Relaxed surfaces of BiNa2Cu4O8 (P21/c)

Miller indices refer to the conventional cell with roughly a = 6.7 Å, b = 6.4 Å, c = 10.8 Å, beta = 127.0°. A slab's termination, or an adsorbate's site, needn't be the most stable one. Unless it was free, the lattice is the bulk crystal's, which may come from another functional.

A (120) slab (6 Bi, 24 Cu, 12 Na and 48 O atoms), relaxed in RPBE with the first 30 atoms held:
90
Lattice="11.1148 0 0 -2.6602 12.923 0 0 0 22.4393" pbc="T T F"
O 4.983 6.623 10.326
O 7.698 6.601 10.304
O 2.054 0.074 10.519
O 4.841 0.06 10.561
O 10.398 0.119 10.656
O 7.611 0.163 10.662
O -0.575 6.836 10.67
O 2.14 6.846 10.699
Cu 6.334 5.565 11.101
Bi 2.114 2.334 11.22
Na 5.818 2.28 11.198
Na 9.524 2.387 11.242
Cu 3.565 5.657 11.17
Cu 9.123 5.65 11.16
Bi 0.784 8.795 11.22
Na 8.194 8.8 11.162
Cu 0.791 11.919 11.167
Cu 0.776 5.671 11.272
Na 4.488 8.791 11.277
Cu -1.998 11.934 11.27
Cu 3.559 11.94 11.28
Cu 6.348 12.026 11.339
O -0.573 10.744 11.741
O 4.944 4.549 11.784
O 7.731 4.505 11.777
O 2.142 10.755 11.77
O -0.613 4.608 11.879
O 2.173 4.594 11.921
O 4.984 10.989 12.136
O 7.699 10.968 12.113
O -1.889 11.281 7.641
O 0.88 11.251 7.643
O 9.103 4.766 7.813
O 6.305 4.806 7.87
O 3.505 4.868 7.926
O 3.688 11.484 7.914
O 0.713 4.943 8.03
O 6.427 11.571 8.037
Cu -0.513 10.17 8.173
Cu 7.713 3.645 8.287
Na -0.923 6.837 8.317
Cu 2.28 10.238 8.283
Cu 7.841 10.305 8.348
Cu -0.633 3.706 8.428
Cu 4.876 3.694 8.414
Na 2.47 6.97 8.371
Cu 5.062 10.308 8.431
Na 0.225 0.426 8.541
Na 3.865 0.422 8.471
Bi 7.659 0.453 8.483
Cu 2.106 3.808 8.482
Bi 6.317 6.982 8.585
O 9.184 9.071 8.711
O 6.312 2.449 8.783
O 9.079 2.429 8.779
O 0.889 9.032 8.789
O 3.697 9.116 8.825
O 3.451 2.654 9.127
O 6.458 9.253 9.135
O 0.773 2.662 9.161
O 0.777 2.014 13.312
O 3.454 2.005 13.279
O 6.224 8.338 13.305
O 8.985 8.475 13.614
O 6.263 2.238 13.66
O 9.03 2.219 13.656
O 3.498 8.519 13.728
O 0.678 8.559 13.651
Na 4.002 4.242 13.898
Bi 6.365 10.609 13.854
Cu 2.121 0.86 13.958
Cu 4.86 0.962 14.012
Cu 10.466 0.974 14.025
Na 0.362 4.246 13.968
Bi 7.683 4.215 13.956
Cu 7.619 7.282 14.009
Cu 4.841 7.286 14.091
Na -0.903 10.621 14.068
Na 2.49 10.754 14.122
Cu 7.629 1.023 14.152
Cu -0.713 7.353 14.157
Cu 2.08 7.421 14.266
O 6.255 6.019 14.402
O 0.854 12.648 14.409
O 8.994 6.107 14.525
O -1.938 12.723 14.513
O 3.579 12.825 14.626
O 6.377 12.785 14.569
O 0.687 6.34 14.797
O 3.456 6.31 14.798

A (120) slab with O added as an adsorbate (6 Bi, 24 Cu, 12 Na and 49 O atoms), relaxed in RPBE with the first 52 atoms held:
91
Lattice="11.1148 0 0 -2.6602 12.923 0 0 0 22.4393" pbc="T T F"
O -1.889 11.281 6.391
O 0.88 11.251 6.393
O 6.305 4.806 6.62
O 9.103 4.766 6.563
O 3.505 4.868 6.676
O 3.688 11.484 6.664
O 0.713 4.943 6.78
O 6.427 11.571 6.787
Cu -0.513 10.17 6.923
Cu 7.713 3.645 7.037
Cu 2.28 10.238 7.033
Na -0.923 6.837 7.067
Na 2.47 6.97 7.121
Cu 7.841 10.305 7.098
Na 3.865 0.422 7.221
Bi 7.659 0.453 7.233
Cu -0.633 3.706 7.178
Cu 4.876 3.694 7.164
Cu 2.106 3.808 7.232
Cu 5.062 10.308 7.181
Na 0.225 0.426 7.291
Bi 6.317 6.982 7.335
O 6.312 2.449 7.533
O 9.079 2.429 7.529
O 0.889 9.032 7.539
O 9.184 9.071 7.461
O 3.697 9.116 7.575
O 0.773 2.662 7.911
O 3.451 2.654 7.877
O 6.458 9.253 7.885
O 4.983 6.623 9.076
O 7.698 6.601 9.054
O 2.054 0.074 9.269
O 4.841 0.06 9.311
O 10.398 0.119 9.406
O 7.611 0.163 9.412
O -0.575 6.836 9.42
O 2.14 6.846 9.449
Na 5.818 2.28 9.948
Cu 6.334 5.565 9.851
Cu 3.565 5.657 9.92
Cu 9.123 5.65 9.91
Na 8.194 8.8 9.912
Cu 0.791 11.919 9.917
Bi 2.114 2.334 9.97
Na 9.524 2.387 9.992
Cu 0.776 5.671 10.022
Bi 0.784 8.795 9.97
Na 4.488 8.791 10.027
Cu -1.998 11.934 10.02
Cu 3.559 11.94 10.03
Cu 6.348 12.026 10.089
O -0.583 10.706 10.429
O 2.146 10.692 10.441
O 4.942 4.503 10.472
O 7.72 4.458 10.596
O -0.604 4.561 10.556
O 2.173 4.576 10.656
O 5.008 10.968 10.913
O 7.657 10.957 10.931
O 3.622 1.917 11.906
O 0.958 2.025 12.103
O 6.231 8.319 12.165
O 9.017 8.419 12.345
O 9.251 2.278 12.445
O 3.508 8.389 12.401
O 0.707 8.495 12.389
O 6.415 2.195 12.56
Na 3.946 4.162 12.581
Cu 2.3 0.821 12.674
Na 0.221 4.189 12.722
Na -1.125 10.567 12.738
Cu 5.006 0.902 12.798
Cu 10.66 0.99 12.797
Bi 7.695 4.2 12.758
Cu 4.861 7.209 12.847
Cu 7.644 7.263 12.8
Na 2.198 10.456 12.843
Bi 6.16 10.679 12.756
Cu -0.689 7.307 12.902
Cu 7.876 1.084 13.039
Cu 2.097 7.314 12.974
O 0.995 12.57 13.106
O 6.297 5.99 13.216
O 9.027 6.091 13.302
O -1.764 12.74 13.297
O 6.612 12.819 13.393
O 3.472 6.208 13.509
O 0.692 6.266 13.533
O 4.023 11.523 13.774
O 3.825 12.907 13.801

A (120) slab with O added as an adsorbate (6 Bi, 24 Cu, 12 Na and 49 O atoms), relaxed in RPBE with the first 52 atoms held:
91
Lattice="11.1148 0 0 -2.6602 12.923 0 0 0 22.4393" pbc="T T F"
O -1.889 11.281 6.391
O 0.88 11.251 6.393
O 6.305 4.806 6.62
O 9.103 4.766 6.563
O 3.505 4.868 6.676
O 3.688 11.484 6.664
O 0.713 4.943 6.78
O 6.427 11.571 6.787
Cu -0.513 10.17 6.923
Cu 7.713 3.645 7.037
Cu 2.28 10.238 7.033
Na -0.923 6.837 7.067
Na 2.47 6.97 7.121
Cu 7.841 10.305 7.098
Na 3.865 0.422 7.221
Bi 7.659 0.453 7.233
Cu -0.633 3.706 7.178
Cu 4.876 3.694 7.164
Cu 2.106 3.808 7.232
Cu 5.062 10.308 7.181
Na 0.225 0.426 7.291
Bi 6.317 6.982 7.335
O 6.312 2.449 7.533
O 9.079 2.429 7.529
O 0.889 9.032 7.539
O 9.184 9.071 7.461
O 3.697 9.116 7.575
O 0.773 2.662 7.911
O 3.451 2.654 7.877
O 6.458 9.253 7.885
O 4.983 6.623 9.076
O 7.698 6.601 9.054
O 2.054 0.074 9.269
O 4.841 0.06 9.311
O 10.398 0.119 9.406
O 7.611 0.163 9.412
O -0.575 6.836 9.42
O 2.14 6.846 9.449
Na 5.818 2.28 9.948
Cu 6.334 5.565 9.851
Cu 3.565 5.657 9.92
Cu 9.123 5.65 9.91
Na 8.194 8.8 9.912
Cu 0.791 11.919 9.917
Bi 2.114 2.334 9.97
Na 9.524 2.387 9.992
Cu 0.776 5.671 10.022
Bi 0.784 8.795 9.97
Na 4.488 8.791 10.027
Cu -1.998 11.934 10.02
Cu 3.559 11.94 10.03
Cu 6.348 12.026 10.089
O -0.577 10.71 10.437
O 2.145 10.69 10.427
O 4.949 4.516 10.518
O 7.725 4.472 10.611
O -0.605 4.581 10.577
O 2.17 4.575 10.67
O 5.019 10.919 10.895
O 7.66 10.919 10.923
O 3.4 1.952 12.028
O 6.595 8.306 12.02
O 0.705 2.013 12.085
O 6.168 2.053 12.329
O 8.916 2.12 12.355
O 3.882 8.531 12.438
O 1.043 8.586 12.396
Na 3.817 4.223 12.587
O 9.351 8.556 12.642
Bi 6.297 10.544 12.63
Cu 2.042 0.848 12.72
Cu 4.778 0.841 12.717
Na 0.33 4.271 12.744
Cu 7.55 0.892 12.849
Cu 10.39 0.956 12.784
Bi 7.529 4.041 12.756
Cu 5.207 7.281 12.818
Na 2.479 10.631 12.805
Na -0.892 10.728 12.825
Cu 2.454 7.437 12.985
Cu 7.969 7.368 12.95
Cu -0.315 7.476 13.115
O 0.748 12.58 13.138
O 6.607 6.087 13.248
O -2.014 12.745 13.312
O 3.5 12.686 13.316
O 6.333 12.734 13.332
O 1.078 6.349 13.528
O 3.816 6.324 13.53
O 9.432 5.02 13.729
O 9.372 6.421 13.931

A (120) slab (6 Bi, 24 Cu, 12 Na and 48 O atoms), relaxed in RPBE with the first 52 atoms held:
90
Lattice="11.1148 0 0 -2.6602 12.923 0 0 0 22.4393" pbc="T T F"
O -1.889 11.281 6.391
O 0.88 11.251 6.393
O 6.305 4.806 6.62
O 9.103 4.766 6.563
O 3.505 4.868 6.676
O 3.688 11.484 6.664
O 0.713 4.943 6.78
O 6.427 11.571 6.787
Cu -0.513 10.17 6.923
Cu 7.713 3.645 7.037
Cu 2.28 10.238 7.033
Na -0.923 6.837 7.067
Na 2.47 6.97 7.121
Cu 7.841 10.305 7.098
Na 3.865 0.422 7.221
Bi 7.659 0.453 7.233
Cu -0.633 3.706 7.178
Cu 4.876 3.694 7.164
Cu 2.106 3.808 7.232
Cu 5.062 10.308 7.181
Na 0.225 0.426 7.291
Bi 6.317 6.982 7.335
O 6.312 2.449 7.533
O 9.079 2.429 7.529
O 0.889 9.032 7.539
O 9.184 9.071 7.461
O 3.697 9.116 7.575
O 0.773 2.662 7.911
O 3.451 2.654 7.877
O 6.458 9.253 7.885
O 4.983 6.623 9.076
O 7.698 6.601 9.054
O 2.054 0.074 9.269
O 4.841 0.06 9.311
O 10.398 0.119 9.406
O 7.611 0.163 9.412
O -0.575 6.836 9.42
O 2.14 6.846 9.449
Na 5.818 2.28 9.948
Cu 6.334 5.565 9.851
Cu 3.565 5.657 9.92
Cu 9.123 5.65 9.91
Na 8.194 8.8 9.912
Cu 0.791 11.919 9.917
Bi 2.114 2.334 9.97
Na 9.524 2.387 9.992
Cu 0.776 5.671 10.022
Bi 0.784 8.795 9.97
Na 4.488 8.791 10.027
Cu -1.998 11.934 10.02
Cu 3.559 11.94 10.03
Cu 6.348 12.026 10.089
O -0.578 10.702 10.418
O 4.936 4.496 10.458
O 2.144 10.702 10.453
O 7.72 4.458 10.598
O -0.606 4.567 10.568
O 2.168 4.578 10.664
O 7.668 10.897 10.88
O 5.025 10.937 10.953
O 3.426 1.99 12.041
O 0.747 1.99 12.053
O 6.158 8.31 12.079
O 6.23 2.213 12.423
O 9 2.197 12.414
O 0.618 8.543 12.406
O 8.913 8.458 12.378
O 3.434 8.484 12.483
Na 4.025 4.222 12.617
Bi 6.403 10.571 12.635
Cu 2.09 0.832 12.69
Na 0.364 4.225 12.684
Cu 4.83 0.938 12.761
Cu 10.435 0.949 12.765
Bi 7.658 4.187 12.752
Cu 4.775 7.254 12.846
Cu 7.553 7.252 12.764
Na -0.911 10.591 12.776
Na 2.499 10.727 12.831
Cu 7.6 0.997 12.902
Cu -0.777 7.338 12.909
Cu 2.015 7.392 13.013
O 6.19 5.982 13.149
O 0.825 12.613 13.126
O -1.971 12.681 13.216
O 8.938 6.09 13.285
O 6.348 12.767 13.322
O 3.549 12.799 13.37
O 0.619 6.315 13.538
O 3.387 6.267 13.528

A (120) slab with O2H added as an adsorbate (6 Bi, 24 Cu, 1 H, 12 Na and 50 O atoms), relaxed in RPBE with the first 52 atoms held:
93
Lattice="11.1148 0 0 -2.6602 12.923 0 0 0 22.4393" pbc="T T F"
O -1.889 11.281 6.391
O 0.88 11.251 6.393
O 6.305 4.806 6.62
O 9.103 4.766 6.563
O 3.505 4.868 6.676
O 3.688 11.484 6.664
O 0.713 4.943 6.78
O 6.427 11.571 6.787
Cu -0.513 10.17 6.923
Cu 7.713 3.645 7.037
Cu 2.28 10.238 7.033
Na -0.923 6.837 7.067
Na 2.47 6.97 7.121
Cu 7.841 10.305 7.098
Na 3.865 0.422 7.221
Bi 7.659 0.453 7.233
Cu -0.633 3.706 7.178
Cu 4.876 3.694 7.164
Cu 2.106 3.808 7.232
Cu 5.062 10.308 7.181
Na 0.225 0.426 7.291
Bi 6.317 6.982 7.335
O 6.312 2.449 7.533
O 9.079 2.429 7.529
O 0.889 9.032 7.539
O 9.184 9.071 7.461
O 3.697 9.116 7.575
O 0.773 2.662 7.911
O 3.451 2.654 7.877
O 6.458 9.253 7.885
O 4.983 6.623 9.076
O 7.698 6.601 9.054
O 2.054 0.074 9.269
O 4.841 0.06 9.311
O 10.398 0.119 9.406
O 7.611 0.163 9.412
O -0.575 6.836 9.42
O 2.14 6.846 9.449
Na 5.818 2.28 9.948
Cu 6.334 5.565 9.851
Cu 3.565 5.657 9.92
Cu 9.123 5.65 9.91
Na 8.194 8.8 9.912
Cu 0.791 11.919 9.917
Bi 2.114 2.334 9.97
Na 9.524 2.387 9.992
Cu 0.776 5.671 10.022
Bi 0.784 8.795 9.97
Na 4.488 8.791 10.027
Cu -1.998 11.934 10.02
Cu 3.559 11.94 10.03
Cu 6.348 12.026 10.089
O 4.936 4.494 10.448
O -0.585 10.719 10.438
O 2.144 10.713 10.467
O 7.717 4.472 10.608
O -0.606 4.571 10.574
O 2.164 4.572 10.651
O 7.699 10.958 10.782
O 5.038 10.97 10.96
O 0.721 1.994 12.036
O 3.4 2 12.026
O 6.121 8.329 12.116
O 3.366 8.319 12.214
O 8.989 2.214 12.385
O 6.188 2.283 12.436
O 8.901 8.445 12.354
O 0.586 8.499 12.362
Na 4.079 4.183 12.619
Cu 2.064 0.853 12.697
Na 0.396 4.221 12.691
Cu 4.797 0.995 12.801
Cu 10.412 0.962 12.76
Bi 7.65 4.218 12.768
Cu 4.736 7.211 12.778
Cu 7.527 7.278 12.787
Na -1.004 10.593 12.787
Bi 6.261 10.575 12.833
Cu 7.57 1.071 12.926
Cu -0.807 7.326 12.902
Cu 1.974 7.316 12.918
Na 2.556 10.647 12.891
O 6.18 5.998 13.177
O -1.99 12.716 13.247
O 0.805 12.659 13.158
O 8.904 6.115 13.316
O 6.303 12.831 13.341
O 3.349 6.201 13.427
O 3.516 12.915 13.479
O 0.575 6.309 13.559
O 4.511 10.197 14.189
H 4.11 11.962 14.81
O 4.55 11.183 15.259
